Relaxed structures from a DFT study of cyclo[CH(SiI3)CHCHCHCH] adsorbed on Si-terminated TaSi2(10-12)

They can include metastable forms and reference structures, such as a clean host or a free molecule. Learned potentials proposed many of the starting structures, and made any amorphous part.

A slab (C5H5I3Si61Ta27), relaxed in rev-vdW-DF2 with the first 45 atoms held:
101
Lattice="14.3049 0 0 -4.6427 10.6756 0 0 0 27.5" pbc="T T F"
Si 10.787 1.638 6
Si 6.519 2.264 6.038
Si -0.298 5.197 6
Si 9.74 5.822 6.038
Si 2.923 8.755 6
Si -1.344 9.381 6.038
Si 13.721 0.529 6.488
Si 2.636 4.087 6.488
Si 5.857 7.646 6.488
Ta 8.317 0.564 6.88
Si 4.068 1.101 6.86
Ta 11.538 4.123 6.88
Si 7.289 4.66 6.86
Ta 0.454 7.681 6.88
Si 10.509 8.218 6.86
Ta 0.257 3.004 7.31
Ta 3.478 6.563 7.31
Ta 6.698 10.121 7.31
Ta 1.67 0.107 7.74
Ta 4.891 3.665 7.74
Ta 8.112 7.224 7.74
Si 9.069 3.049 7.759
Si -2.015 6.607 7.759
Si 1.205 10.166 7.759
Si 12.182 1.921 8.132
Si 1.098 5.48 8.132
Si 4.319 9.038 8.132
Si 6.761 2.045 8.581
Si 2.493 2.671 8.62
Si 9.981 5.604 8.581
Si 5.714 6.229 8.62
Si -1.103 9.162 8.581
Si 8.935 9.788 8.62
Si 9.695 0.936 9.069
Si -1.389 4.494 9.069
Si 1.831 8.053 9.069
Si 0.042 1.508 9.442
Si 3.263 5.067 9.442
Si 6.483 8.625 9.442
Ta 4.291 0.971 9.461
Ta 7.512 4.53 9.461
Ta 10.733 8.088 9.461
Ta 10.536 3.411 9.891
Ta -0.548 6.97 9.891
Ta 2.672 10.528 9.891
Ta 11.943 0.513 10.307
Si 5.043 3.425 10.311
Ta 0.863 4.066 10.301
Si 8.261 7.013 10.309
Ta 4.085 7.639 10.305
Si -2.819 10.556 10.317
Si 8.178 2.343 10.684
Si 11.398 5.885 10.693
Si 0.314 9.437 10.699
Si 2.703 2.447 11.247
Si 12.775 3.073 11.169
Si 5.937 6.011 11.221
Si 1.701 6.639 11.185
Si 4.925 10.253 11.191
Si 9.138 9.58 11.266
Si 8.884 4.944 11.675
Si -2.222 8.476 11.707
Si 5.659 1.353 11.775
Ta 0.284 1.403 12.025
Ta 3.505 4.948 12.016
Ta 6.72 8.524 12.023
Si 10.385 1.925 12.223
Si -0.683 5.461 12.196
Si 2.523 9.072 12.218
Ta 3.316 0.226 12.404
Ta 6.544 3.806 12.368
Ta 9.757 7.353 12.381
Ta 7.936 0.979 12.848
Ta 11.138 4.476 12.839
Ta 0.032 7.988 12.806
Si 1.143 3.774 12.948
Si 4.409 7.238 12.923
Si 12.192 0.266 12.953
Si 7.36 6.222 13.232
Si -3.698 9.786 13.239
Si 4.119 2.673 13.25
Si 12.77 2.649 13.571
Si 8.865 3.422 13.569
Si 1.594 6.106 13.573
Si -2.236 6.859 13.602
Si 4.746 9.498 13.572
Si 0.921 10.283 13.691
H 2.58 8.421 14.976
C 8.656 0.658 15.301
C 7.31 0.974 15.32
C 4.235 9.839 15.396
C 1.796 10.434 15.439
H 9.469 1.37 15.451
H 6.914 1.981 15.456
C 2.805 9.268 15.655
H 4.996 9.551 16.142
H 1.03 10.524 16.229
I 4.155 6.447 17.181
Si 2.662 8.411 17.324
I 0.332 7.675 17.62
I 3.34 9.922 19.14

A slab (C5H5I3Si61Ta27), relaxed in rev-vdW-DF2 with the first 45 atoms held:
101
Lattice="14.3049 0 0 -4.6427 10.6756 0 0 0 27.5" pbc="T T F"
Si 10.787 1.638 6
Si 6.519 2.264 6.038
Si -0.298 5.197 6
Si 9.74 5.822 6.038
Si 2.923 8.755 6
Si -1.344 9.381 6.038
Si 13.721 0.529 6.488
Si 2.636 4.087 6.488
Si 5.857 7.646 6.488
Ta 8.317 0.564 6.88
Si 4.068 1.101 6.86
Ta 11.538 4.123 6.88
Si 7.289 4.66 6.86
Ta 0.454 7.681 6.88
Si 10.509 8.218 6.86
Ta 0.257 3.004 7.31
Ta 3.478 6.563 7.31
Ta 6.698 10.121 7.31
Ta 1.67 0.107 7.74
Ta 4.891 3.665 7.74
Ta 8.112 7.224 7.74
Si 9.069 3.049 7.759
Si -2.015 6.607 7.759
Si 1.205 10.166 7.759
Si 12.182 1.921 8.132
Si 1.098 5.48 8.132
Si 4.319 9.038 8.132
Si 6.761 2.045 8.581
Si 2.493 2.671 8.62
Si 9.981 5.604 8.581
Si 5.714 6.229 8.62
Si -1.103 9.162 8.581
Si 8.935 9.788 8.62
Si 9.695 0.936 9.069
Si -1.389 4.494 9.069
Si 1.831 8.053 9.069
Si 0.042 1.508 9.442
Si 3.263 5.067 9.442
Si 6.483 8.625 9.442
Ta 4.291 0.971 9.461
Ta 7.512 4.53 9.461
Ta 10.733 8.088 9.461
Ta 10.536 3.411 9.891
Ta -0.548 6.97 9.891
Ta 2.672 10.528 9.891
Ta 11.958 0.512 10.3
Si 5.048 3.442 10.305
Ta 0.867 4.063 10.285
Si 8.276 7.003 10.322
Ta 4.083 7.631 10.296
Si -2.807 10.572 10.307
Si 8.179 2.325 10.691
Si 11.389 5.887 10.691
Si 0.323 9.44 10.681
Si 2.714 2.468 11.245
Si 12.768 3.082 11.161
Si 5.91 6.003 11.22
Si 1.702 6.631 11.167
Si 4.912 10.204 11.172
Si 9.121 9.556 11.328
Si 5.663 1.367 11.711
Si 8.854 4.917 11.725
Si -2.253 8.476 11.835
Ta 0.29 1.456 11.985
Ta 3.511 4.961 12.024
Ta 6.704 8.522 12.021
Si 10.389 1.912 12.202
Si -0.648 5.465 12.201
Si 2.55 9.039 12.199
Ta 3.359 0.238 12.354
Ta 6.543 3.78 12.375
Ta 9.731 7.301 12.446
Ta 7.917 0.918 12.839
Ta 11.133 4.452 12.794
Ta 0.088 8.043 12.797
Si 12.187 0.283 12.938
Si 1.129 3.831 12.933
Si 4.344 7.38 12.938
Si 4.148 2.663 13.241
Si 7.264 6.211 13.224
Si -3.653 9.989 13.225
Si 12.786 2.659 13.572
Si 8.883 3.302 13.619
Si 1.695 6.206 13.574
Si -2.181 6.783 13.645
Si 4.868 9.738 13.577
Si 1.02 10.419 13.608
C 9.383 8.279 14.991
H 8.302 8.392 14.952
C -3.985 9.452 15.04
C 10.047 7.106 15.226
H -1.773 9.301 15.163
H 9.579 6.132 15.369
C -2.783 7.347 15.413
C -2.678 8.871 15.643
H -4.394 10.32 15.585
H -2.308 6.718 16.183
Si -2.433 9.379 17.447
I 2.384 1.165 17.467
I -0.323 8.369 18.216
I 9.992 8.636 18.847

A slab (C5H5I3Si61Ta27), relaxed in rev-vdW-DF2 with the first 45 atoms held:
101
Lattice="14.3049 0 0 -4.6427 10.6756 0 0 0 27.5" pbc="T T F"
Si 10.787 1.638 6
Si 6.519 2.264 6.038
Si -0.298 5.197 6
Si 9.74 5.822 6.038
Si 2.923 8.755 6
Si -1.344 9.381 6.038
Si 13.721 0.529 6.488
Si 2.636 4.087 6.488
Si 5.857 7.646 6.488
Ta 8.317 0.564 6.88
Si 4.068 1.101 6.86
Ta 11.538 4.123 6.88
Si 7.289 4.66 6.86
Ta 0.454 7.681 6.88
Si 10.509 8.218 6.86
Ta 0.257 3.004 7.31
Ta 3.478 6.563 7.31
Ta 6.698 10.121 7.31
Ta 1.67 0.107 7.74
Ta 4.891 3.665 7.74
Ta 8.112 7.224 7.74
Si 9.069 3.049 7.759
Si -2.015 6.607 7.759
Si 1.205 10.166 7.759
Si 12.182 1.921 8.132
Si 1.098 5.48 8.132
Si 4.319 9.038 8.132
Si 6.761 2.045 8.581
Si 2.493 2.671 8.62
Si 9.981 5.604 8.581
Si 5.714 6.229 8.62
Si -1.103 9.162 8.581
Si 8.935 9.788 8.62
Si 9.695 0.936 9.069
Si -1.389 4.494 9.069
Si 1.831 8.053 9.069
Si 0.042 1.508 9.442
Si 3.263 5.067 9.442
Si 6.483 8.625 9.442
Ta 4.291 0.971 9.461
Ta 7.512 4.53 9.461
Ta 10.733 8.088 9.461
Ta 10.536 3.411 9.891
Ta -0.548 6.97 9.891
Ta 2.672 10.528 9.891
Ta 11.958 0.512 10.3
Si 5.048 3.442 10.305
Ta 0.867 4.063 10.285
Si 8.276 7.003 10.323
Ta 4.083 7.631 10.296
Si -2.807 10.572 10.307
Si 8.179 2.325 10.691
Si 11.389 5.887 10.691
Si 0.323 9.44 10.681
Si 2.714 2.468 11.245
Si 12.768 3.083 11.161
Si 5.91 6.003 11.221
Si 1.702 6.631 11.166
Si 4.912 10.205 11.172
Si 9.12 9.556 11.328
Si 5.662 1.367 11.711
Si 8.854 4.917 11.725
Si -2.254 8.477 11.836
Ta 0.289 1.457 11.984
Ta 3.51 4.961 12.024
Ta 6.703 8.522 12.021
Si 10.388 1.913 12.201
Si -0.648 5.465 12.201
Si 2.55 9.039 12.2
Ta 3.359 0.238 12.354
Ta 6.543 3.78 12.375
Ta 9.731 7.301 12.446
Ta 7.917 0.918 12.839
Ta 11.132 4.452 12.794
Ta 0.088 8.044 12.796
Si 12.188 0.282 12.938
Si 1.129 3.832 12.933
Si 4.343 7.381 12.938
Si 4.148 2.663 13.241
Si 7.264 6.21 13.225
Si -3.655 9.99 13.226
Si 12.786 2.659 13.572
Si 8.882 3.303 13.618
Si 1.696 6.207 13.574
Si -2.181 6.784 13.645
Si 4.869 9.739 13.576
Si 1.019 10.419 13.608
C 9.386 8.277 14.995
H 8.305 8.388 14.957
C -3.985 9.453 15.041
C 10.053 7.105 15.228
H -1.773 9.305 15.151
H 9.587 6.131 15.373
C -2.777 7.349 15.414
C -2.674 8.875 15.639
H -4.395 10.318 15.588
H -2.3 6.723 16.184
I 2.388 1.178 17.447
Si -2.416 9.392 17.438
I -0.29 8.398 18.187
I 10.026 8.639 18.856

A slab (C5H5I3Si61Ta27), relaxed in rev-vdW-DF2 with the first 45 atoms held:
101
Lattice="14.3049 0 0 -4.6427 10.6756 0 0 0 27.5" pbc="T T F"
Si 10.787 1.638 6
Si 6.519 2.264 6.038
Si -0.298 5.197 6
Si 9.74 5.822 6.038
Si 2.923 8.755 6
Si -1.344 9.381 6.038
Si 13.721 0.529 6.488
Si 2.636 4.087 6.488
Si 5.857 7.646 6.488
Ta 8.317 0.564 6.88
Si 4.068 1.101 6.86
Ta 11.538 4.123 6.88
Si 7.289 4.66 6.86
Ta 0.454 7.681 6.88
Si 10.509 8.218 6.86
Ta 0.257 3.004 7.31
Ta 3.478 6.563 7.31
Ta 6.698 10.121 7.31
Ta 1.67 0.107 7.74
Ta 4.891 3.665 7.74
Ta 8.112 7.224 7.74
Si 9.069 3.049 7.759
Si -2.015 6.607 7.759
Si 1.205 10.166 7.759
Si 12.182 1.921 8.132
Si 1.098 5.48 8.132
Si 4.319 9.038 8.132
Si 6.761 2.045 8.581
Si 2.493 2.671 8.62
Si 9.981 5.604 8.581
Si 5.714 6.229 8.62
Si -1.103 9.162 8.581
Si 8.935 9.788 8.62
Si 9.695 0.936 9.069
Si -1.389 4.494 9.069
Si 1.831 8.053 9.069
Si 0.042 1.508 9.442
Si 3.263 5.067 9.442
Si 6.483 8.625 9.442
Ta 4.291 0.971 9.461
Ta 7.512 4.53 9.461
Ta 10.733 8.088 9.461
Ta 10.536 3.411 9.891
Ta -0.548 6.97 9.891
Ta 2.672 10.528 9.891
Ta 11.952 0.517 10.297
Si 5.049 3.444 10.308
Ta 0.867 4.066 10.291
Si 8.253 6.992 10.294
Ta 4.083 7.63 10.299
Si -2.799 10.582 10.308
Si 8.179 2.326 10.694
Si 11.406 5.878 10.684
Si 0.322 9.442 10.689
Si 12.771 3.083 11.169
Si 1.697 6.634 11.171
Si 4.917 10.197 11.169
Si 2.715 2.47 11.255
Si 5.915 6.017 11.254
Si 9.117 9.581 11.279
Si 5.659 1.369 11.717
Si 8.858 4.909 11.709
Si -2.233 8.488 11.832
Ta 0.291 1.446 11.994
Ta 3.512 4.966 12.026
Ta 6.733 8.525 12.019
Si 10.397 1.915 12.209
Si -0.674 5.494 12.229
Si 2.551 9.039 12.198
Ta 9.746 7.315 12.319
Ta 3.346 0.239 12.37
Ta 6.541 3.789 12.381
Ta 7.923 0.913 12.838
Ta 11.127 4.457 12.8
Ta 0.084 8.044 12.809
Si 12.207 0.272 12.939
Si 1.115 3.833 12.936
Si 4.349 7.384 12.944
Si 4.152 2.669 13.247
Si 7.361 6.23 13.23
Si -3.728 9.93 13.244
Si 12.769 2.653 13.578
Si 8.874 3.311 13.617
Si 1.684 6.197 13.575
Si 4.902 9.75 13.576
Si 1.025 10.423 13.604
Si -2.271 6.81 13.666
H 9.521 7.504 14.756
C -3.926 9.543 15.164
C -2.674 7.486 15.511
C 10.185 8.043 15.48
H 9.572 10.2 15.528
C -2.567 9.823 15.719
H 2.459 0.156 15.878
C -1.874 8.676 15.899
H -2.534 6.598 16.15
H -0.841 8.611 16.242
I 6.945 8.731 16.725
Si 9.187 7.731 17.079
I 8.973 5.289 17.308
I 10.201 8.693 19.098

A slab (C5H5I3Si61Ta27), relaxed in rev-vdW-DF2 with the first 45 atoms held:
101
Lattice="14.3049 0 0 -4.6427 10.6756 0 0 0 27.5" pbc="T T F"
Si 10.787 1.638 6
Si 6.519 2.264 6.038
Si -0.298 5.197 6
Si 9.74 5.822 6.038
Si 2.923 8.755 6
Si -1.344 9.381 6.038
Si 13.721 0.529 6.488
Si 2.636 4.087 6.488
Si 5.857 7.646 6.488
Ta 8.317 0.564 6.88
Si 4.068 1.101 6.86
Ta 11.538 4.123 6.88
Si 7.289 4.66 6.86
Ta 0.454 7.681 6.88
Si 10.509 8.218 6.86
Ta 0.257 3.004 7.31
Ta 3.478 6.563 7.31
Ta 6.698 10.121 7.31
Ta 1.67 0.107 7.74
Ta 4.891 3.665 7.74
Ta 8.112 7.224 7.74
Si 9.069 3.049 7.759
Si -2.015 6.607 7.759
Si 1.205 10.166 7.759
Si 12.182 1.921 8.132
Si 1.098 5.48 8.132
Si 4.319 9.038 8.132
Si 6.761 2.045 8.581
Si 2.493 2.671 8.62
Si 9.981 5.604 8.581
Si 5.714 6.229 8.62
Si -1.103 9.162 8.581
Si 8.935 9.788 8.62
Si 9.695 0.936 9.069
Si -1.389 4.494 9.069
Si 1.831 8.053 9.069
Si 0.042 1.508 9.442
Si 3.263 5.067 9.442
Si 6.483 8.625 9.442
Ta 4.291 0.971 9.461
Ta 7.512 4.53 9.461
Ta 10.733 8.088 9.461
Ta 10.536 3.411 9.891
Ta -0.548 6.97 9.891
Ta 2.672 10.528 9.891
Ta 11.947 0.52 10.299
Si 5.052 3.434 10.303
Ta 0.868 4.075 10.308
Si 8.261 7.009 10.293
Ta 4.085 7.641 10.305
Si -2.815 10.566 10.302
Si 8.172 2.332 10.706
Si 11.399 5.883 10.685
Si 0.329 9.422 10.723
Si 4.911 10.181 11.144
Si 2.715 2.465 11.24
Si 12.784 3.071 11.165
Si 1.694 6.642 11.152
Si 9.147 9.595 11.245
Si 5.92 6.031 11.256
Si 8.876 4.943 11.686
Si -2.206 8.495 11.693
Si 5.68 1.361 11.765
Ta 0.303 1.412 12.023
Ta 3.521 4.965 12.013
Ta 6.737 8.526 12.018
Si 10.406 1.922 12.208
Si -0.652 5.438 12.212
Si 2.528 9.101 12.266
Ta 3.315 0.24 12.376
Ta 6.55 3.814 12.364
Ta 9.745 7.368 12.357
Ta 11.131 4.445 12.817
Si 12.238 0.274 12.935
Ta 7.955 0.982 12.923
Si 4.351 7.413 12.943
Ta 0.035 7.985 12.889
Si 1.171 3.795 12.959
Si 7.373 6.222 13.235
Si -3.701 9.793 13.23
Si 4.103 2.689 13.251
Si 1.77 6.196 13.53
Si -2.303 6.786 13.462
Si 5.055 9.883 13.533
Si 12.776 2.651 13.575
Si 8.877 3.402 13.591
Si 0.893 10.327 13.672
C 7.211 1.176 15.174
H 2.935 8.955 15.19
H 6.728 2.16 15.257
C 6.224 0.017 15.408
I -0.648 7.921 15.819
C 2.493 9.582 16.005
H 5.438 0.298 16.138
C 8.277 0.94 16.168
H 9.043 1.681 16.412
C 3.587 10.368 16.684
I 2.808 6.156 16.955
Si 1.579 8.31 17.039
H 4.306 9.929 17.376
I 1.12 9.029 19.339
